Relaxed structures from a DFT study of C on Si's site next to interstitial F in Si (Fd-3m)

They can include metastable forms and reference structures, such as a clean host or a free molecule. Learned potentials proposed many of the starting structures, and made any amorphous part.

A periodic cell (CFSi255, charge -1), relaxed in DD-r2SCAN (8.5% exact exchange):
257
Lattice="-10.8755 10.8755 10.8755 10.8755 -10.8755 10.8755 10.8755 10.8755 -10.8755" pbc="T T T"
Si 8.159 10.876 -8.156
Si 6.798 9.516 -6.798
Si 12.228 9.512 -6.797
Si 8.152 8.15 -5.438
Si 5.442 10.876 -5.434
Si 14.95 4.101 -4.056
Si 6.789 6.785 -4.085
Si 12.23 6.793 -4.081
Si 9.513 9.512 -4.077
Si 6.805 12.235 -4.069
Si 4.08 14.961 -4.079
Si 16.308 2.725 -2.71
Si 8.154 5.431 -2.726
Si 13.592 5.472 -2.685
Si 10.874 8.148 -2.724
Si 5.433 8.151 -2.727
Si 2.72 10.876 -2.719
Si 8.169 10.875 -2.704
Si 5.44 13.599 -2.717
Si 14.951 1.361 -1.355
Si 1.355 4.083 -1.357
Si 6.789 4.071 -1.372
Si 12.23 4.076 -1.364
Si 4.074 6.775 -1.381
Si 9.509 6.791 -1.366
Si 1.36 9.518 -1.357
Si 6.791 9.509 -1.366
Si 12.235 9.508 -1.374
Si 4.082 12.236 -1.359
Si 5.44 -0.001 0
Si 2.716 2.716 -0.003
Si 8.152 2.718 -0.006
Si 13.592 2.722 0.003
Si -0.003 5.445 0.004
Si 5.433 5.429 -0.006
Si 10.874 5.432 -0.009
Si 2.722 8.146 -0.01
Si 8.144 8.147 -0.009
Si 0 10.877 0.003
Si 5.443 10.876 0.001
Si 2.719 13.606 -0.011
Si 0 16.314 -0.002
Si 9.526 9.485 1.329
Si 4.079 -1.36 1.359
Si 14.954 -1.36 1.359
Si 1.352 1.364 1.359
Si 6.798 1.359 1.36
Si 12.228 1.36 1.356
Si 17.674 1.36 1.36
Si 4.075 4.074 1.358
Si 9.513 4.079 1.356
Si 14.954 4.081 1.365
Si 1.36 6.8 1.361
Si 6.791 6.79 1.353
Si 12.235 6.783 1.352
Si -1.363 9.52 1.364
Si 4.082 9.511 1.355
Si 1.363 12.24 1.355
Si 6.81 12.226 1.368
Si 4.082 14.954 1.359
Si 1.36 17.672 1.358
Si -1.358 20.39 1.358
Si 16.316 -2.719 2.718
Si 2.714 0 2.719
Si 8.159 0 2.719
Si 13.59 0 2.719
Si -0.009 2.73 2.719
Si 5.442 2.722 2.72
Si 10.875 2.722 2.719
Si 16.316 2.719 2.72
Si 2.72 5.438 2.72
Si 13.604 5.445 2.722
Si 8.169 5.453 2.719
Si 0 8.159 2.721
Si 5.443 8.157 2.72
Si 10.933 8.161 2.716
Si 2.722 10.876 2.719
Si 8.187 10.876 2.719
Si 0 13.592 2.718
Si 5.443 13.594 2.718
Si 2.72 16.313 2.718
Si -0.009 19.021 2.719
Si 4.075 -4.074 4.08
Si 9.513 -4.079 4.083
Si 6.798 -1.359 4.079
Si 12.228 -1.36 4.083
Si -1.358 1.361 4.081
Si 4.079 1.36 4.079
Si 9.517 1.362 4.08
Si 14.954 1.36 4.08
Si -4.078 4.081 4.082
Si 1.36 4.079 4.08
Si 6.805 4.087 4.078
Si 12.239 4.085 4.076
Si -1.36 6.799 4.08
Si 4.082 6.797 4.08
Si 9.549 6.814 4.073
Si -4.084 9.511 4.083
Si 1.363 9.511 4.083
Si 6.81 9.525 4.07
Si -1.363 12.231 4.074
Si 4.082 12.24 4.083
Si 1.36 14.951 4.077
Si -1.376 17.654 4.076
Si 5.433 -5.429 5.444
Si 10.874 -5.432 5.447
Si 2.716 -2.716 5.441
Si 8.152 -2.718 5.444
Si 13.592 -2.722 5.435
Si 0 0 5.441
Si 5.44 0.001 5.438
Si 10.866 0 5.449
Si -2.715 2.721 5.442
Si 2.719 2.718 5.441
Si 8.16 2.723 5.44
Si 13.595 2.722 5.437
Si 0 5.437 5.44
Si 5.44 5.439 5.442
Si 10.884 5.448 5.438
Si 2.719 8.145 5.449
Si -2.719 8.155 5.439
Si 8.173 8.164 5.431
Si 0 10.874 5.435
Si 5.443 10.875 5.437
Si -2.731 13.586 5.43
Si 2.722 13.605 5.448
Si 8.144 13.604 5.448
Si -0.003 16.306 5.434
Si 12.253 6.863 6.732
Si 9.509 -6.791 6.804
Si 6.789 -4.071 6.81
Si 12.23 -4.076 6.802
Si 4.079 -1.354 6.8
Si 9.499 -1.356 6.816
Si 14.951 -1.361 6.793
Si 1.363 1.357 6.804
Si 6.798 1.363 6.8
Si 12.235 1.361 6.798
Si -1.352 4.076 6.804
Si 4.08 4.077 6.804
Si 9.524 4.085 6.796
Si -4.077 6.794 6.801
Si 1.363 6.777 6.818
Si 6.808 6.804 6.791
Si -1.36 9.514 6.796
Si 4.082 9.515 6.797
Si 9.549 9.522 6.78
Si -4.123 12.225 6.75
Si 1.36 12.233 6.795
Si 6.791 12.242 6.804
Si -1.368 14.945 6.789
Si 13.592 -5.472 8.123
Si 13.588 5.474 8.12
Si 10.884 8.156 8.147
Si -8.147 10.873 8.149
Si -2.746 10.875 8.129
Si 8.169 10.876 8.142
Si -5.447 13.586 8.14
Si -0.003 13.591 8.149
Si 10.874 -8.148 8.162
Si 8.154 -5.431 8.164
Si 5.429 -2.71 8.173
Si 10.872 -2.715 8.164
Si 2.728 0.003 8.165
Si 8.13 0.001 8.185
Si 0.009 2.719 8.167
Si 5.438 2.715 8.161
Si 10.876 2.721 8.156
Si -2.716 5.435 8.159
Si 2.713 5.401 8.194
Si 8.16 5.44 8.155
Si -5.438 8.16 8.153
Si 0 8.154 8.157
Si 5.44 8.152 8.155
Si 2.72 10.875 8.157
Si 9.513 -9.512 9.515
Si 6.789 -6.785 9.524
Si 9.508 -4.069 9.525
Si -1.327 1.354 9.534
Si 4.078 1.371 9.533
Si 9.515 1.361 9.518
Si -4.067 4.071 9.523
Si 6.799 4.081 9.513
Si 12.239 4.099 9.496
Si -6.796 6.799 9.509
Si -1.352 6.791 9.518
Si 4.08 6.79 9.518
Si 9.524 6.799 9.51
Si -4.078 9.512 9.514
Si 1.36 9.514 9.516
Si 6.805 9.516 9.508
Si -6.797 12.23 9.514
Si -1.376 12.232 9.498
Si 4.063 -4.019 9.576
Si 6.753 -1.35 9.563
Si 1.378 4.013 9.582
Si 8.152 -8.15 10.876
Si 5.429 -5.421 10.884
Si 8.145 -2.71 10.884
Si 0.057 -0.003 10.88
Si 5.373 0.006 10.941
Si -2.702 2.712 10.883
Si 8.156 2.72 10.874
Si -5.435 5.436 10.871
Si 0.009 5.428 10.875
Si 5.438 5.434 10.879
Si -8.156 8.158 10.873
Si -2.715 8.153 10.874
Si 2.719 8.153 10.877
Si 8.16 8.155 10.872
Si -0.009 10.876 10.865
Si 5.442 10.875 10.872
Si 2.707 -2.632 10.962
Si 2.708 2.612 10.982
Si 9.499 -6.779 12.238
Si 6.753 -4.031 12.245
Si 6.792 1.364 12.23
Si -1.327 4.061 12.241
Si 4.078 4.062 12.224
Si 9.515 4.077 12.233
Si -4.071 6.789 12.236
Si 1.363 6.791 12.238
Si 6.798 6.795 12.231
Si -1.358 9.514 12.234
Si 3.911 -1.154 12.44
Si 1.49 1.111 12.484
Si 8.13 -5.41 13.595
Si 5.373 -2.653 13.601
F 0.371 0 13.595
C 2.817 0 13.595
Si 8.146 0 13.595
Si 0.057 2.715 13.598
Si 5.373 2.654 13.588
Si -2.706 5.423 13.595
Si 2.728 5.43 13.592
Si 8.13 5.41 13.594
Si -5.434 8.153 13.594
Si 0 8.153 13.595
Si 1.49 -1.111 14.705
Si 3.911 1.154 14.749
Si 6.753 4.031 14.945
Si 4.079 6.795 14.949
Si 4.078 -4.062 14.965
Si -1.349 1.39 14.985
Si -4.084 4.085 14.961
Si 1.359 4.093 14.962
Si 2.708 -2.612 16.207
Si 5.373 -0.006 16.248
Si 2.707 2.633 16.227
Si 5.438 -5.433 16.31
Si 0.057 0.004 16.309
Si 5.429 5.421 16.305
Si 4.063 4.019 17.614
Si 4.078 -1.371 17.656
Si 1.359 1.367 17.687
Si 1.363 -1.356 20.386
Si 0 0 21.748

A periodic cell (CFSi255, charge +1), relaxed in r2SCAN:
257
Lattice="-10.8885 10.8885 10.8885 10.8885 -10.8885 10.8885 10.8885 10.8885 -10.8885" pbc="T T T"
Si 9.527 9.533 -9.527
Si 10.894 8.172 -8.172
Si 8.166 10.894 -8.163
Si 6.8 9.529 -6.802
Si 6.8 14.968 -6.799
Si 8.18 8.17 -5.458
Si 10.896 5.448 -5.448
Si 5.436 10.888 -5.435
Si 8.16 13.608 -5.439
Si 5.44 16.33 -5.44
Si 14.977 4.091 -4.07
Si 6.834 6.776 -4.112
Si 12.252 6.809 -4.083
Si 9.524 9.529 -4.078
Si 6.798 12.248 -4.076
Si 4.079 14.966 -4.076
Si 5.491 8.189 -2.77
Si 16.34 2.727 -2.715
Si 8.193 5.43 -2.731
Si 13.61 5.448 -2.718
Si 10.891 8.17 -2.724
Si 2.713 10.836 -2.65
Si 8.156 10.888 -2.714
Si 5.436 13.603 -2.714
Si 2.719 16.333 -2.72
Si 4.379 6.481 -1.657
Si 14.976 1.366 -1.357
Si 6.884 4 -1.393
Si 12.251 4.075 -1.366
Si 9.537 6.802 -1.362
Si 9.522 12.248 -1.359
Si 6.798 14.966 -1.357
Si 1.385 4.182 -1.273
Si 1.272 9.51 -1.272
Si 6.802 9.522 -1.339
Si 4.069 12.246 -1.347
F 3.195 7.125 -0.472
Si 0.002 0.009 0.003
Si 5.441 0.002 0.003
Si 16.353 0.021 0.003
Si 2.726 2.731 -0.005
Si 8.209 2.676 0.007
Si 13.612 2.723 0.003
Si 5.558 5.338 -0.013
Si 10.892 5.438 0.001
Si 8.178 8.163 0.002
Si 13.606 8.166 -0.008
Si 5.372 10.837 0.009
Si 2.712 13.614 0.009
Si 8.14 13.588 0.003
Si 5.442 16.333 0.002
Si 0.175 5.673 0.217
Si 2.242 8.211 0.48
Si 3.995 4.182 1.337
Si 6.806 6.81 1.349
Si 4.08 -1.358 1.364
Si 9.513 -1.35 1.364
Si 14.982 -1.349 1.36
Si 1.359 1.375 1.362
Si 6.771 1.393 1.364
Si 12.25 1.361 1.363
Si 17.724 1.395 1.364
Si 9.53 4.081 1.364
Si 14.97 4.085 1.365
Si -1.291 4.16 1.376
Si 12.249 6.806 1.366
Si -1.328 9.472 1.376
Si 3.994 9.51 1.45
Si 9.531 9.53 1.366
Si 6.768 12.213 1.365
Si 1.349 12.26 1.373
Si 4.082 14.973 1.366
Si 1.365 17.695 1.357
C 1.267 6.866 1.454
Si 2.505 5.672 2.546
Si 0.103 8.001 2.619
Si 5.443 -2.719 2.726
Si 10.879 -2.718 2.721
Si 16.334 -2.719 2.72
Si 2.718 0.009 2.72
Si 8.144 0.02 2.725
Si 13.612 0.001 2.723
Si -0.005 2.732 2.726
Si 10.889 2.72 2.729
Si 16.332 2.723 2.726
Si 5.387 2.792 2.707
Si -2.727 5.44 2.73
Si 8.161 5.447 2.721
Si 13.607 5.437 2.732
Si 5.426 8.153 2.731
Si 10.889 8.171 2.731
Si -2.7 10.854 2.73
Si 8.161 10.885 2.725
Si -0.007 13.621 2.729
Si 5.441 13.61 2.728
Si 2.728 16.337 2.727
Si 2.693 10.928 2.782
Si 1.346 4.16 4.012
Si 4.001 6.816 4.03
Si 4.093 -4.081 4.095
Si 9.526 -4.082 4.085
Si 1.36 -1.355 4.083
Si 6.801 -1.355 4.087
Si 12.244 -1.358 4.079
Si -1.365 1.365 4.086
Si 4.074 1.385 4.07
Si 9.52 1.365 4.088
Si 14.969 1.359 4.088
Si 6.787 4.096 4.077
Si 12.249 4.07 4.1
Si -1.34 6.789 4.062
Si 9.525 6.807 4.084
Si 14.967 6.803 4.087
Si 1.345 9.472 4.05
Si 6.8 9.524 4.081
Si -1.359 12.24 4.081
Si 4.087 12.272 4.112
Si 1.366 14.975 4.085
Si -1.352 17.692 4.073
Si 10.889 -5.441 5.449
Si 2.723 -2.717 5.443
Si 8.166 -2.721 5.449
Si 13.608 -2.725 5.432
Si -0.004 0.006 5.445
Si 5.436 0.016 5.434
Si 10.885 -0.003 5.449
Si 8.154 2.729 5.439
Si 2.713 2.777 5.394
Si -0.008 5.44 5.449
Si 10.885 5.443 5.446
Si 5.392 5.451 5.403
Si -2.702 8.164 5.424
Si 8.161 8.167 5.445
Si 13.607 8.166 5.447
Si -0.009 10.854 5.421
Si -2.718 13.602 5.44
Si 5.461 -5.441 5.464
Si 13.607 2.699 5.47
Si 2.718 8.177 5.453
Si 5.447 10.89 5.45
Si 2.721 13.623 5.461
Si 9.533 -6.792 6.823
Si 6.832 -4.08 6.837
Si 12.261 -4.078 6.804
Si 4.082 -1.35 6.799
Si 9.529 -1.365 6.81
Si 14.949 -1.366 6.808
Si 12.245 1.324 6.842
Si 1.358 1.395 6.775
Si 6.8 1.365 6.801
Si -1.368 4.08 6.811
Si 4.073 4.089 6.796
Si 9.519 4.084 6.802
Si -4.072 6.802 6.793
Si 1.358 6.804 6.804
Si 6.774 6.808 6.779
Si 12.245 6.806 6.807
Si -6.808 9.526 6.807
Si -1.359 9.515 6.806
Si 4.086 9.532 6.811
Si 9.523 9.533 6.809
Si -4.07 12.225 6.792
Si 1.365 12.225 6.787
Si 6.81 12.254 6.81
Si -1.344 14.959 6.792
Si 13.623 -5.55 8.053
Si 2.718 0.021 8.146
Si 8.146 5.447 8.149
Si 10.903 -8.096 8.223
Si 8.207 -5.437 8.219
Si 5.442 -2.716 8.164
Si 10.879 -2.736 8.184
Si 8.16 0.001 8.163
Si -0.004 2.723 8.167
Si 5.437 2.727 8.159
Si 10.883 2.721 8.169
Si -2.727 5.441 8.17
Si 2.719 5.447 8.167
Si -5.437 8.166 8.159
Si 0.001 8.159 8.17
Si 5.446 8.172 8.168
Si 10.884 8.169 8.167
Si -8.17 10.891 8.169
Si -2.716 10.874 8.166
Si 2.726 10.888 8.171
Si 8.176 10.905 8.174
Si -5.429 13.576 8.151
Si 0.008 13.591 8.156
Si 9.54 -9.503 9.537
Si 6.814 -6.799 9.538
Si 4.083 -4.081 9.527
Si 6.799 -1.357 9.525
Si 1.362 -1.349 9.517
Si 4.079 1.366 9.522
Si 9.498 1.383 9.524
Si 1.357 4.085 9.528
Si 6.792 4.091 9.522
Si 12.244 4.084 9.528
Si -6.801 6.806 9.523
Si -1.365 6.803 9.531
Si 4.083 6.808 9.527
Si 9.515 6.807 9.517
Si -9.531 9.53 9.53
Si -4.085 9.526 9.53
Si 1.37 9.518 9.529
Si 6.811 9.538 9.528
Si -6.805 12.247 9.527
Si -1.335 12.218 9.522
Si 9.58 -4.073 9.61
Si 8.216 -8.111 10.897
Si 5.443 -5.442 10.891
Si 8.158 -2.711 10.892
Si -0.001 0.001 10.887
Si 5.439 0 10.884
Si 10.828 0.039 10.917
Si 2.719 2.723 10.887
Si 8.149 2.734 10.889
Si -0.01 5.437 10.892
Si 5.44 5.448 10.888
Si 10.883 5.449 10.882
Si -8.163 8.169 10.885
Si -2.726 8.166 10.892
Si 2.73 8.166 10.892
Si 8.167 8.172 10.887
Si 0.014 10.872 10.893
Si 4.082 -1.371 12.241
Si 6.823 1.336 12.245
Si 1.359 1.361 12.249
Si -1.378 4.07 12.25
Si 4.088 4.075 12.247
Si 9.525 4.087 12.244
Si 1.356 6.806 12.249
Si 6.805 6.809 12.246
Si 6.806 -4.085 12.252
Si -4.086 6.806 12.254
Si 5.44 -2.729 13.609
Si 2.717 -0.016 13.596
Si -0.007 2.72 13.61
Si 5.454 2.703 13.602
Si -2.725 5.443 13.614
Si 2.721 5.438 13.606
Si 8.169 5.448 13.603
Si 4.089 1.33 14.946
Si 6.804 -1.374 14.969
Si 1.358 -1.35 14.986
Si -1.366 1.365 14.978
Si -4.08 4.084 14.979
Si 1.358 4.081 14.969
Si 6.818 4.071 14.954
Si 4.084 6.802 14.962
Si 5.444 -0.015 16.326
Si -2.717 2.729 16.345
Si 2.715 2.676 16.29
Si 5.452 5.43 16.306
Si -0.004 0.02 16.354
Si 4.114 4 17.614
Si 1.358 1.393 17.727

A periodic cell (CFSi255, charge -1), relaxed in r2SCAN:
257
Lattice="-10.8885 10.8885 10.8885 10.8885 -10.8885 10.8885 10.8885 10.8885 -10.8885" pbc="T T T"
Si 8.169 10.888 -8.166
Si 6.806 9.527 -6.806
Si 12.242 9.523 -6.805
Si 8.162 8.16 -5.445
Si 5.448 10.889 -5.441
Si 14.968 4.106 -4.061
Si 6.797 6.793 -4.09
Si 12.245 6.801 -4.086
Si 9.525 9.523 -4.082
Si 6.813 12.249 -4.074
Si 4.084 14.978 -4.084
Si 16.328 2.728 -2.713
Si 8.164 5.437 -2.729
Si 13.609 5.478 -2.688
Si 5.439 8.161 -2.731
Si 10.887 8.158 -2.727
Si 2.723 10.889 -2.722
Si 8.179 10.888 -2.707
Si 5.447 13.615 -2.72
Si 14.968 1.363 -1.356
Si 1.357 4.088 -1.358
Si 6.797 4.076 -1.373
Si 12.245 4.081 -1.365
Si 4.079 6.783 -1.383
Si 9.52 6.799 -1.367
Si 1.362 9.529 -1.358
Si 6.799 9.521 -1.368
Si 12.249 9.52 -1.375
Si 4.087 12.251 -1.361
Si 5.447 -0.001 0
Si 2.719 2.719 -0.003
Si 8.162 2.721 -0.006
Si 13.608 2.725 0.003
Si 5.439 5.435 -0.006
Si 10.887 5.439 -0.009
Si -0.003 5.452 0.004
Si 2.725 8.156 -0.01
Si 8.153 8.157 -0.01
Si 0 10.89 0.003
Si 5.45 10.889 0.001
Si 2.722 13.622 -0.011
Si 0 16.333 -0.002
Si 9.537 9.496 1.33
Si 4.084 -1.362 1.361
Si 14.972 -1.361 1.36
Si 1.354 1.365 1.361
Si 6.806 1.361 1.361
Si 12.242 1.362 1.357
Si 17.695 1.361 1.362
Si 4.08 4.079 1.359
Si 9.525 4.084 1.357
Si 14.972 4.085 1.366
Si 1.362 6.808 1.363
Si 6.799 6.798 1.355
Si 12.249 6.791 1.354
Si -1.364 9.532 1.366
Si 4.087 9.523 1.356
Si 6.818 12.241 1.37
Si 1.364 12.254 1.357
Si 4.087 14.972 1.36
Si 1.362 17.693 1.36
Si -1.36 20.415 1.359
Si 16.335 -2.722 2.721
Si 2.717 0 2.722
Si 8.169 0 2.722
Si 13.606 0 2.722
Si -0.009 2.733 2.722
Si 5.448 2.725 2.723
Si 10.888 2.725 2.722
Si 16.335 2.722 2.723
Si 2.723 5.444 2.723
Si 8.179 5.459 2.722
Si 13.62 5.452 2.725
Si 0 8.169 2.724
Si 5.45 8.167 2.723
Si 10.946 8.17 2.719
Si 2.725 10.889 2.722
Si 8.196 10.888 2.722
Si 0 13.608 2.721
Si 5.45 13.61 2.721
Si 2.723 16.333 2.721
Si -0.009 19.044 2.723
Si 4.08 -4.079 4.085
Si 9.525 -4.084 4.087
Si 6.806 -1.36 4.083
Si 12.242 -1.361 4.088
Si -1.36 1.362 4.085
Si 4.084 1.362 4.084
Si 9.528 1.363 4.085
Si 14.972 1.361 4.084
Si -4.082 4.086 4.087
Si 1.362 4.084 4.085
Si 6.813 4.092 4.083
Si 12.253 4.089 4.081
Si -1.362 6.807 4.085
Si 4.087 6.805 4.085
Si 9.56 6.822 4.078
Si -4.088 9.523 4.088
Si 1.364 9.523 4.088
Si 6.818 9.536 4.075
Si -1.364 12.245 4.079
Si 4.087 12.254 4.088
Si 1.362 14.969 4.082
Si -1.378 17.675 4.081
Si 2.719 -2.719 5.447
Si 13.608 -2.725 5.442
Si 0 0 5.448
Si 5.447 0.001 5.444
Si -2.718 2.724 5.448
Si 2.723 2.721 5.448
Si 8.17 2.726 5.446
Si 13.611 2.725 5.444
Si 0 5.444 5.447
Si 5.447 5.446 5.449
Si 10.897 5.454 5.445
Si -2.723 8.165 5.446
Si 8.183 8.174 5.437
Si 0 10.887 5.442
Si 5.45 10.888 5.444
Si -2.734 13.602 5.436
Si -0.003 16.325 5.441
Si 5.439 -5.435 5.45
Si 10.887 -5.439 5.453
Si 8.162 -2.721 5.451
Si 10.879 0 5.455
Si 2.722 8.155 5.456
Si 2.725 13.621 5.455
Si 8.153 13.62 5.454
Si 12.268 6.87 6.741
Si 9.52 -6.799 6.812
Si 6.797 -4.076 6.818
Si 12.245 -4.081 6.81
Si 4.084 -1.356 6.808
Si 9.511 -1.358 6.824
Si 14.968 -1.363 6.801
Si 1.365 1.358 6.812
Si 6.806 1.365 6.808
Si 12.25 1.363 6.806
Si -1.353 4.081 6.812
Si 4.084 4.082 6.812
Si 9.535 4.09 6.804
Si -4.081 6.802 6.809
Si 1.365 6.785 6.825
Si 6.816 6.812 6.799
Si -1.362 9.526 6.804
Si 4.087 9.526 6.805
Si 9.56 9.533 6.789
Si -4.128 12.24 6.759
Si 1.362 12.248 6.803
Si 6.799 12.256 6.812
Si -1.369 14.963 6.797
Si 13.609 -5.478 8.133
Si 13.604 5.481 8.13
Si -2.749 10.888 8.139
Si 10.887 -8.157 8.172
Si 8.164 -5.437 8.174
Si 5.435 -2.714 8.183
Si 10.885 -2.719 8.174
Si 2.732 0.003 8.174
Si 8.139 0.001 8.195
Si 0.009 2.722 8.177
Si 5.444 2.719 8.171
Si 10.889 2.725 8.166
Si -2.719 5.442 8.169
Si 2.716 5.408 8.203
Si 8.169 5.447 8.164
Si -5.444 8.17 8.163
Si 0 8.164 8.167
Si 5.447 8.162 8.165
Si 10.897 8.166 8.157
Si -8.157 10.886 8.159
Si 2.723 10.888 8.167
Si 8.179 10.889 8.152
Si -5.453 13.602 8.15
Si -0.003 13.607 8.159
Si 9.525 -9.523 9.527
Si 6.797 -6.793 9.535
Si 9.519 -4.074 9.537
Si -1.329 1.356 9.545
Si 4.083 1.372 9.544
Si 9.527 1.363 9.529
Si -4.072 4.076 9.535
Si 6.807 4.086 9.525
Si 12.253 4.103 9.508
Si -6.804 6.807 9.521
Si -1.353 6.799 9.529
Si 4.084 6.799 9.529
Si 9.535 6.807 9.521
Si -4.082 9.524 9.525
Si 1.362 9.526 9.527
Si 6.813 9.528 9.519
Si -6.805 12.244 9.525
Si -1.378 12.247 9.509
Si 4.068 -4.024 9.587
Si 6.761 -1.352 9.575
Si 1.379 4.018 9.593
Si 8.162 -8.16 10.889
Si 5.435 -5.428 10.897
Si 8.154 -2.714 10.897
Si 0.057 -0.003 10.892
Si -2.705 2.715 10.896
Si 8.166 2.724 10.887
Si -5.442 5.443 10.884
Si 0.009 5.434 10.888
Si 5.444 5.44 10.892
Si -8.166 8.167 10.886
Si -2.718 8.162 10.887
Si 2.723 8.163 10.89
Si 8.17 8.165 10.885
Si -0.009 10.889 10.878
Si 5.448 10.888 10.885
Si 2.71 -2.636 10.975
Si 5.38 0.006 10.954
Si 2.712 2.617 10.994
Si 6.8 1.366 12.245
Si 4.083 4.067 12.238
Si 9.527 4.081 12.248
Si 6.806 6.803 12.246
Si -1.36 9.525 12.249
Si 9.511 -6.787 12.253
Si 6.761 -4.036 12.259
Si -1.329 4.066 12.255
Si -4.076 6.797 12.25
Si 1.365 6.799 12.253
Si 3.917 -1.156 12.455
Si 1.493 1.115 12.496
Si 8.139 -5.416 13.612
Si 5.38 -2.657 13.617
F 0.368 0 13.611
C 2.821 0 13.611
Si 8.156 0 13.611
Si 0.057 2.719 13.614
Si 5.38 2.657 13.605
Si -2.71 5.429 13.611
Si 2.731 5.437 13.608
Si 8.139 5.416 13.61
Si -5.44 8.163 13.61
Si 0 8.163 13.611
Si 1.493 -1.115 14.726
Si 3.917 1.156 14.767
Si 4.083 -4.067 14.983
Si -1.352 1.392 15.003
Si 6.761 4.036 14.962
Si -4.089 4.09 14.979
Si 1.361 4.098 14.979
Si 4.084 6.803 14.967
Si 2.712 -2.617 16.228
Si 2.71 2.636 16.247
Si 5.444 -5.44 16.329
Si 0.057 0.004 16.329
Si 5.38 -0.006 16.268
Si 5.435 5.428 16.325
Si 4.068 4.024 17.635
Si 4.083 -1.372 17.678
Si 1.361 1.369 17.709
Si 1.365 -1.358 20.41
Si 0 0 21.774
